Relaxed structures: amorphous Hf59Si30Zr11 oxide

A learned potential made each cell by melting and quenching, and DFT then relaxed it at 0 K.

A cell of the glass, with its volume free (Hf20O68Si10Zr4), relaxed in r2SCAN+rVV10:
102
Lattice="11.0389 0 0 0 11.0389 0 0 0 11.0389" pbc="T T T"
O 5.16 4.947 0.035
O 10.798 6.173 0.077
O 5.33 1.908 0.194
O 4.817 8.213 0.349
O 9.494 0.513 0.526
Hf 6.941 7.82 0.459
Zr 0.606 3.863 0.616
O 2.479 6.936 0.587
O 0.826 10.825 0.777
O 4.967 10.695 0.898
O 8.937 8.051 0.966
O 9.669 4.129 1.145
O 6.971 3.497 1.257
Hf 8.632 2.378 1.377
O 7.379 6.07 1.488
Zr 9.506 6.132 1.643
Hf 8.461 10.067 1.598
Si 2.413 6.132 1.99
O 2.871 9.452 2.023
O 7.452 0.765 2.054
O 1.257 2.636 2.07
O 3.546 4.968 2.12
O 6.772 9.024 2.108
O 3.404 1.289 2.232
Hf 5.682 4.951 2.159
O 1.041 5.274 2.236
Hf 5.473 1.206 2.266
Hf 1.901 0.016 2.418
Hf 4.733 9.054 2.501
O 4.91 7.008 2.714
O 5.03 3.085 2.911
O 10.576 7.288 2.933
Hf 2.926 3.129 3.071
O 9.667 9.763 3.221
O 8.928 2.663 3.307
O 2.307 6.995 3.367
O 5.168 10.76 3.695
O 9.965 5.029 3.854
Si 10.07 8.424 3.992
O 1.482 10.457 4.246
O 5.723 5.236 4.267
Hf 0.679 6.021 4.344
Si 9.312 3.659 4.506
Hf 4.029 6.478 4.576
O 3.914 8.612 4.613
O 2.596 2.077 4.683
O 2.684 4.707 4.67
O 8.885 7.752 4.865
O 0.273 8.119 5.026
O 6.585 8.706 5.188
O 10.47 2.944 5.406
O 8.025 4.011 5.437
Hf 2.022 9.133 5.549
Hf 5.184 9.983 5.69
Si 7.801 8.062 6.008
Hf 6.372 4.813 6.137
O 2.331 7.03 6.064
O 0.473 5.317 6.221
Hf 2.75 3.12 6.282
O 4.921 3.352 6.315
O 6.195 0.461 6.426
O 4.837 6.312 6.4
O 10.128 0.505 6.457
Si 10.614 2.007 6.706
O 7.341 6.679 6.748
O 3.361 10.169 6.731
Si 1.609 6 7.142
O 1.147 2.015 7.179
O 8.39 9.099 7.182
O 0.978 9.72 7.253
O 3.454 1.559 7.392
Hf 5.41 1.806 7.572
O 2.664 4.817 7.641
O 5.622 9.016 7.64
Hf 10.132 10.093 7.841
O 9.747 2.607 7.971
Hf 5.654 7.028 8.115
Zr 2.203 0.189 8.183
O 7.128 2.669 8.21
O 5.99 5.062 8.492
O 1.035 6.701 8.456
O 8.513 0.335 8.677
Si 8.51 1.981 8.772
Hf 7.08 9.815 8.858
O 5.682 0.282 9.233
O 4.613 3.025 9.18
O 0.23 0.159 9.255
O 3.962 6.87 9.367
O 10.133 8.759 9.373
Hf 3.722 4.761 9.496
O 6.973 7.742 9.468
O 3.224 0.438 9.918
Hf 0.518 7.679 10.038
O 2.292 8.786 9.999
Zr 6.344 3.501 10.236
O 8.291 2.548 10.289
Si 4.707 0.521 10.573
O 2.193 4.382 10.563
Si 3.446 7.85 10.621
O 0.074 2.233 10.689
Si 10.968 0.639 10.81
O 7.453 9.783 10.802

A cell of the glass, with its volume free (Hf20O68Si10Zr4), relaxed in r2SCAN+rVV10:
102
Lattice="10.9994 0 0 0 10.9994 0 0 0 10.9994" pbc="T T T"
O 4.132 8.414 0.047
O 6.868 5.47 0.208
Zr 2.914 2.729 0.256
O 9.249 4.682 0.321
Hf 3.704 10.434 0.524
O 7.847 2.384 0.637
Si 10.655 3.859 0.62
O 0.645 5.141 0.638
Hf 5.14 6.584 0.618
O 1.539 7.623 0.59
O 6.922 7.921 0.738
Si 6.653 9.551 0.751
O 8.006 10.41 1.002
O 2.168 0.98 1.189
Si 0.592 6.582 1.329
O 10.095 7.191 1.269
O 10.524 0.44 1.522
O 4.723 4.884 1.549
Hf 8.27 6.212 1.573
O 5.476 9.996 1.813
O 2.412 3.84 1.931
Hf 9.624 9.326 1.906
Hf 8.787 1.381 2.016
O 10.231 3.044 1.984
O 2.925 9.919 2.383
O 4.903 7.183 2.584
O 1.31 6.352 2.795
O 8.457 7.939 2.907
O 0.324 9.244 2.921
Hf 1.406 0.422 3.098
Si 2.107 4.881 3.105
O 7.125 5.694 3.153
O 9.549 5.358 3.257
Hf 4.401 8.941 3.283
O 8.841 10.713 3.385
Hf 5.235 5.041 3.475
O 2.947 1.4 3.84
O 8.459 2.331 3.836
Hf 10.121 3.568 3.951
O 10.885 1.45 4.065
O 4.956 3.192 4.1
O 1.094 4.152 4.129
O 3.295 5.366 4.092
Hf 8.509 6.746 4.545
O 3.045 8.051 4.538
Zr 1.02 8.178 4.497
O 5.361 9.583 4.839
O 1.465 10.322 4.844
Si 3.941 2.175 4.874
Hf 9.11 0.759 5.07
O 10.236 7.442 5.253
O 5.376 5.934 5.543
O 4.983 1.08 5.565
O 1.487 6.346 5.784
O 2.938 2.972 5.906
O 10.684 3.473 5.931
O 8.256 5.162 5.949
Si 5.759 10.714 5.894
O 7.441 10.729 5.909
Hf 3.546 6.678 5.952
O 7.404 7.695 5.952
Hf 1.496 4.326 6.21
Si 0.926 10.432 6.378
O 10.366 10.888 6.408
O 1.021 8.818 6.598
O 8.717 2.142 6.709
Hf 6.744 6.016 7.168
O 1.955 0.253 7.291
Hf 9.348 4.102 7.37
O 3.746 7.946 7.388
Hf 7.661 9.099 7.442
O 5.574 10.145 7.441
O 2.986 5.251 7.506
Zr 10.99 7.264 7.464
O 0.021 5.211 7.681
O 9.303 8.139 7.896
O 4.262 1.563 8.09
O 5.477 4.769 8.111
O 6.466 7.738 8.395
Si 2.966 0.691 8.465
Hf 8.848 1.279 8.485
O 8.012 5.158 8.526
O 7.688 10.704 8.709
Si 4.03 5.041 8.763
Hf 4.648 8.503 9.003
O 10.487 0.503 9.133
O 6.978 2.241 9.115
O 0.864 7.876 9.129
Zr 5.711 0.716 9.177
O 9.385 3.121 9.171
O 3.727 10.396 9.199
O 2.133 1.448 9.617
O 4.299 6.422 9.659
O 3.487 3.968 9.83
Hf 7.691 3.86 10.205
O 5.9 9.984 10.356
Si 0.881 8.652 10.519
O 1.835 9.965 10.624
Hf 0.532 0.581 10.737
O 0.544 2.741 10.875
O 4.514 1.303 10.978
O 10.509 9.388 10.995

A cell of the glass, with its volume free (Hf20O66Si10Zr3), relaxed in r2SCAN+rVV10:
99
Lattice="10.6862 0 0 0 10.6862 0 0 0 10.6862" pbc="T T T"
O 5.86 4.02 0.018
O 8.135 9.527 0.286
O 9.351 1.406 0.536
O 0.179 9.83 0.597
Si 1.436 3.842 0.801
O 3.69 10.46 0.823
O 6.347 1.655 0.984
Hf 9.4 8.07 1.06
O 3.398 7.161 1.228
Si 6.526 3.23 1.268
Hf 4.503 5.349 1.284
O 8.004 3.758 1.52
Zr 2.101 9.25 1.614
O 5.593 8.854 1.726
O 0.204 3.336 1.757
O 2.608 4.337 1.857
Hf 10.422 1.316 2.131
O 0.666 7.763 2.233
O 6.058 6.252 2.272
O 9.135 6.435 2.297
Hf 5.297 0.175 2.358
O 1.487 0.37 2.506
O 5.511 3.679 2.453
Hf 9.393 4.503 2.699
O 8.277 8.684 2.681
O 7.167 0.469 3.092
Hf 4.709 7.799 3.325
O 3.045 9.113 3.316
O 9.71 10.64 3.319
O 0.529 5.219 3.447
O 4.116 5.714 3.441
O 4.009 1.111 3.471
Si 0.685 6.867 3.629
Si 8.242 10.082 3.594
O 9.379 2.583 3.68
Hf 2.574 4.503 3.988
Hf 5.991 4.97 4.019
O 5.382 9.653 4.125
Hf 8.363 7.28 4.225
O 8.18 5.165 4.317
Hf 2.308 0.519 4.407
O 2.127 6.75 4.365
O 1.673 2.58 4.459
O 6.296 7.082 4.563
O 10.292 7.422 4.671
O 4.328 3.69 4.879
O 8.02 9.255 4.991
Si 8.618 2.371 5.106
O 7.155 3.128 5.161
O 4.174 7.549 5.601
Si 5.006 10.27 5.593
O 8.573 0.926 5.721
O 0.692 10.655 5.718
O 3.449 10.402 5.831
O 1.908 4.805 5.966
O 5.781 0.959 6.061
O 5.994 5.132 6.118
O 9.505 3.352 6.17
Hf 0.907 3.112 6.295
Hf 5.426 2.895 6.356
O 8.142 6.852 6.386
Zr 2.531 6.821 6.45
O 5.851 9.315 6.618
Hf 7.977 4.768 6.748
Zr 5.908 7.249 6.716
O 1.385 8.349 6.822
Si 0.414 9.646 6.937
Hf 7.761 10.206 6.931
O 2.098 1.826 7.075
O 9.525 9.115 7.232
O 6.808 3.492 7.834
O 4.287 6.463 7.903
O 4.259 3.443 7.961
O 1.038 3.745 8.3
O 9.805 5.508 8.261
O 7.08 5.943 8.299
O 7.139 8.537 8.439
O 7.983 0.715 8.463
O 1.714 6.312 8.509
Hf 8.745 7.349 8.47
O 0.689 10.254 8.495
Hf 2.744 2.45 8.814
Hf 5.452 4.867 8.935
Si 0.601 5.188 8.922
O 3.702 0.736 9.052
O 4.433 8.74 9.497
O 10.285 8.016 9.676
Hf 3.299 7.023 9.791
Si 0.604 9.292 9.783
Si 4.31 10.304 9.995
O 3.54 4.962 10.084
O 2.037 8.647 10.182
O 5.918 10.415 10.203
O 5.359 6.545 10.322
Hf 7.759 0.677 10.384
O 8.112 7.101 10.49
Hf 6.393 8.333 10.518
O 1.921 2.567 10.645
O 0.71 5.029 10.565

A cell of the glass, with its volume free (Hf19O66Si10Zr4), relaxed in r2SCAN+rVV10:
99
Lattice="10.8966 0 0 0 10.8966 0 0 0 10.8966" pbc="T T T"
Hf 5.612 3.455 0.119
Hf 5.915 6.665 0.052
O 3.595 2.483 0.538
O 7.607 3.255 0.492
Si 3.041 5.953 0.635
O 5.08 9.796 0.609
Si 6.707 9.509 0.79
O 1.796 9.789 0.911
O 1.746 5.145 1.042
O 9.566 5.21 1.088
O 10.452 0.398 1.221
O 9.638 8.33 1.222
Zr 3.442 8.889 1.287
Hf 8.429 1.607 1.511
O 6.673 5.475 1.511
O 6.642 8.027 1.53
O 4.052 6.861 1.614
O 7.555 10.505 1.732
Hf 8.458 6.709 2.009
O 5.363 3.441 2.095
O 9.908 2.86 2.276
Hf 0.222 4.637 2.395
Hf 3.588 2.66 2.597
O 1.598 2.896 2.69
Hf 9.988 9.523 2.853
O 7.124 1.689 3.04
O 10.145 6.334 3.122
Hf 0.237 1.486 3.17
O 3.213 9.222 3.263
O 3.972 0.896 3.373
Hf 5.868 5.014 3.366
O 0.909 10.518 3.411
O 9.295 0.412 3.558
O 1.707 5.665 3.597
O 8.231 8.872 3.653
O 7.48 6.327 3.761
O 5.67 9.759 3.823
O 3.955 4.199 3.936
Si 4.167 10.327 4.013
Hf 7.373 0.073 4.112
O 4.972 6.685 4.302
O 10.78 8.46 4.401
O 10.597 4.357 4.644
Hf 6.644 7.931 4.661
O 6.641 4.014 4.833
Hf 3.203 5.809 4.914
Zr 0.254 6.439 4.914
Hf 1.595 9.4 4.973
O 0.198 1.853 5.088
O 2.11 7.51 5.373
O 3.57 10.228 5.507
O 6.644 1.366 5.732
Si 10.39 3.153 5.725
Si 7.187 2.938 5.862
O 8.783 2.91 5.883
O 7.113 9.49 5.92
O 1.825 5.03 6.218
O 6.526 7.082 6.537
O 10.092 6.483 6.567
O 1.281 10.138 6.735
O 4.092 5.476 7.11
O 0.083 3.321 7.249
O 6.426 3.306 7.295
O 3.744 1.424 7.582
Hf 3.059 10.321 7.612
Hf 5.76 1.253 7.746
Si 2.545 5.103 7.669
Hf 6.077 5.536 7.771
Zr 6.703 8.877 7.832
O 5.12 10.157 7.821
Si 9.268 6.513 7.897
O 8.146 5.349 8.027
O 8.621 8.029 8.124
O 7.428 0.035 8.189
O 9.456 1.532 8.264
O 2.993 8.497 8.385
O 1.775 6.237 8.548
O 2.648 3.812 8.616
Si 10.602 2.603 8.652
O 5.771 7.208 8.969
Si 8.637 0.477 9.169
Si 1.92 7.687 9.227
O 10.026 6.389 9.34
O 2.564 0.057 9.524
O 0.853 1.759 9.496
Zr 3.055 2.078 9.469
O 5.286 2.093 9.533
O 9.755 10.229 9.553
O 10.038 3.649 9.7
O 0.618 8.588 9.668
O 6.437 4.866 9.759
Hf 9.375 8.221 10.086
O 7.362 9.186 10.214
Hf 8.574 4.763 10.279
Hf 0.691 10.686 10.443
O 8.059 1.049 10.512
O 7.989 6.751 10.725
O 2.642 7.357 10.699
O 4.263 5.165 10.778

A cell of the glass, with its volume free (Hf20O68Si10Zr4), relaxed in r2SCAN+rVV10:
102
Lattice="10.8048 0 0 0 10.8048 0 0 0 10.8048" pbc="T T T"
Si 3.742 0.556 0.099
O 4.946 1.629 0.34
O 3.133 6.024 0.277
O 5.494 7.363 0.29
O 1.818 8.078 0.596
O 7.663 6.052 0.684
O 4.091 9.879 0.863
O 2.466 0.954 1.009
O 9.962 3.133 1.043
O 7.352 10.21 1.047
Hf 1.234 2.664 1.128
O 3.131 3.534 1.071
O 10.644 9.575 1.136
Hf 0.983 6.112 1.221
O 6.91 2.877 1.506
Si 6.35 6.65 1.459
Hf 8.422 4.221 1.661
O 9.926 5.746 1.877
Hf 4.97 3.211 2.007
O 5.483 5.496 2.308
O 0.422 1.414 2.505
O 1.231 4.439 2.584
O 6.708 7.723 2.608
Hf 7.496 9.542 2.867
O 4.298 1.568 3.024
O 0.871 7.504 3.018
Zr 3.723 10.426 2.977
Hf 10.801 9.573 3.058
O 9.103 0.081 3.174
O 9.15 8.357 3.212
Si 9.948 1.437 3.467
O 9.039 2.753 3.521
O 3.676 3.997 3.529
O 5.761 10.21 3.53
O 8.112 5.081 3.568
Hf 9.577 6.488 3.69
O 1.886 9.903 3.658
O 5.92 3.507 3.889
O 3.942 8.549 3.885
Hf 1.923 4.489 4.43
Hf 5.046 5.435 4.391
O 3.062 6.207 4.574
Hf 2.091 8.015 4.71
O 10.684 0.883 4.855
Zr 7.632 3.386 4.94
O 0.267 5.803 4.854
Hf 4.407 2.241 4.982
O 2.057 2.387 4.975
O 3.984 0.156 5.199
O 0.051 8.806 5.172
Hf 5.414 9.279 5.324
O 7.508 9.438 5.306
O 5.894 7.212 5.546
O 6.259 1.81 5.636
O 8.645 6.859 5.685
Si 1.121 1.33 5.799
O 4.288 4.163 5.81
O 6.722 4.975 5.859
O 8.577 1.898 6.094
O 9.455 4.216 6.3
Si 7.151 6.463 6.344
Zr 9.245 9.012 6.303
O 3.585 8.639 6.414
O 1.638 0.1 6.723
O 1.462 4.58 6.699
O 1.578 7.276 6.821
Si 9.639 2.761 6.945
Hf 10.671 5.974 6.886
O 0.345 2.152 7.007
O 3.665 2.026 7.07
O 5.618 10.37 7.142
Hf 3.593 0.064 7.365
Hf 7.108 0.979 7.369
Hf 3.202 4.093 7.459
Si 3.078 7.465 7.482
O 9.091 10.614 7.536
O 3.784 6.04 7.648
O 9.793 7.703 7.785
O 7.284 6.668 7.929
O 6.388 2.634 8.181
O 9.242 2.397 8.465
O 9.944 5.332 8.701
Zr 10.642 0.528 8.88
O 3.267 8.284 8.868
O 3.503 0.268 9.342
O 3.023 3.869 9.359
Hf 8.661 6.978 9.411
O 0.707 9.615 9.421
O 6.987 0.568 9.498
O 8.074 8.818 9.762
Hf 10.077 3.661 9.875
O 0.653 2.073 9.961
Hf 6.516 2.643 10.139
O 9.349 0.316 10.3
O 8.123 3.885 10.313
Si 7.93 10.328 10.362
O 10.455 7.302 10.559
O 5.23 4.217 10.709
Si 3.621 4.517 10.672
Hf 3.723 8.028 10.732
Si 0.451 8.727 10.735
O 0.873 4.589 10.773

A cell of the glass, with its volume free (Hf20O66Si10Zr3), relaxed in r2SCAN+rVV10:
99
Lattice="10.7062 0 0 0 10.7062 0 0 0 10.7062" pbc="T T T"
Si 4.806 8.596 0.113
O 1.41 10.379 0.308
Zr 8.203 2.222 0.397
O 2.89 5.356 0.405
Zr 2.182 7.247 0.566
O 9.748 8.702 0.576
O 5.204 9.973 0.836
O 6.416 5.299 0.968
O 4.308 7.28 0.968
O 3.223 2.758 1.263
O 9.675 0.906 1.353
O 8.698 6.432 1.498
O 7.466 8.579 1.511
O 8.386 3.762 1.813
Si 1.782 10.074 1.848
Si 7.691 5.238 1.923
O 0.63 6.995 1.908
Hf 6.791 10.349 1.899
O 2.717 8.798 2.164
O 7.333 1.587 2.286
O 2.762 0.473 2.507
Hf 9.281 8.228 2.603
O 0.426 9.868 2.751
O 1.109 2.294 3.215
Hf 3.209 2.504 3.172
Hf 10.061 0.771 3.261
O 0.196 4.856 3.42
Si 0.625 6.429 3.436
O 8.578 10.082 3.368
O 7.305 5.132 3.534
O 5.773 9.917 3.57
Hf 7.502 3.009 3.774
Hf 3.729 9.894 3.792
O 3.168 4.331 3.913
O 7.6 7.89 4.019
O 9.577 2.672 4.15
O 5.576 2.909 4.137
Si 0.36 3.437 4.124
O 2.051 6.667 4.097
O 10.174 7.297 4.141
O 4.662 6.568 4.217
O 3.87 1.084 4.564
Si 3.302 5.792 4.615
O 7.551 1.163 5.039
Hf 6.509 6.504 4.986
O 2.364 9.423 5.051
Hf 7.352 9.637 5.091
O 10.44 0.536 5.414
O 1.02 3.407 5.557
Zr 5.306 1.909 5.862
O 8.032 3.455 6.075
O 5.961 8.229 6.175
O 8.869 9.115 6.244
O 5.648 10.617 6.196
O 5.903 5.03 6.291
O 3.125 5.782 6.252
O 8.11 6.309 6.332
Hf 9.04 1.764 6.372
Hf 0.98 9.902 6.363
O 3.737 2.998 6.562
O 0.74 7.991 6.912
O 2.224 0.649 7.003
Hf 1.847 2.626 7.209
Si 5.248 9.348 7.172
Hf 9.452 7.419 7.317
O 10.563 5.71 7.492
O 10.449 2.706 7.643
Hf 4.386 4.738 7.597
O 3.727 9.307 7.607
Hf 7.612 4.822 7.666
O 8.166 0.718 7.809
O 5.949 2.72 7.804
Hf 1.679 6.376 7.856
O 2.207 4.33 8.285
O 6.248 9.639 8.44
O 0.662 10.121 8.548
O 6.07 5.237 8.815
O 3.755 6.301 8.762
Si 7.654 10.287 8.823
O 8.454 6.461 8.901
O 8.782 9.053 8.947
Hf 2.723 10.606 8.984
O 4.441 0.965 9.121
O 1.989 1.869 9.226
Si 10.08 3.122 9.178
O 8.541 3.67 9.229
Si 5.291 2.317 9.263
O 4.31 3.64 9.579
O 1.188 7.198 9.604
O 9.802 1.639 9.819
O 6.057 7.737 10.116
O 3.376 8.931 10.111
O 0.326 3.886 10.212
Hf 10.22 10.36 10.215
O 7.801 0.073 10.402
Hf 2.312 3.519 10.371
Hf 4.904 5.726 10.42
O 6.356 2.301 10.46
Hf 8.113 7.609 10.485
